Relaxed crystal structures

Hf7Rh3 (P63mc), relaxed in r2SCAN:
{"group": "P6_3mc", "cell": {"a": 9.012, "c": 5.732}, "sites": [["Hf", "2b", "1/3", "2/3", 0], ["Hf", "6c", 0.1329, 0.8671, 0.1706], ["Hf", "6c", 0.463, 0.537, 0.4673], ["Rh", "6c", 0.1907, 0.8093, 0.7284]]}

Hf2Rh (I4/mmm), relaxed in r2SCAN:
{"group": "I4/mmm", "cell": {"a": 3.242, "c": 10.561}, "sites": [["Hf", "4e", 0, 0, 0.3445], ["Rh", "2a", 0, 0, 0]]}

Hf5RhSb2 (I4/mcm), relaxed in r2SCAN:
{"group": "I4/mcm", "cell": {"a": 10.92, "c": 5.563}, "sites": [["Hf", "4b", 0, 0.5, 0.25], ["Hf", "16k", 0.0735, 0.2091, 0], ["Rh", "4a", 0, 0, 0.25], ["Sb", "8h", 0.1639, 0.6639, 0]]}

Hf4TiRhSb2 (I4/mcm), no spin, relaxed in r2SCAN:
{"group": "I4/mcm", "cell": {"a": 10.869, "c": 5.432}, "sites": [["Ti", "4b", 0, 0.5, 0.25], ["Hf", "16k", 0.0779, 0.2092, 0], ["Rh", "4a", 0, 0, 0.25], ["Sb", "8h", 0.1571, 0.6571, 0]]}

Hf5RhSb2 (I4/mcm), relaxed in LDA:
{"group": "I4/mcm", "cell": {"a": 10.805, "c": 5.4}, "sites": [["Hf", "4b", 0, 0.5, 0.25], ["Hf", "16k", 0.0744, 0.2092, 0], ["Rh", "4a", 0, 0, 0.25], ["Sb", "8h", 0.1636, 0.6636, 0]]}

Hf2RhIn (P4/mmm), relaxed in r2SCAN:
{"group": "P4/mmm", "cell": {"a": 3.054, "c": 8.253}, "sites": [["Rh", "1a", 0, 0, 0], ["In", "1b", 0, 0, 0.5], ["Hf", "2h", 0.5, 0.5, 0.2178]]}
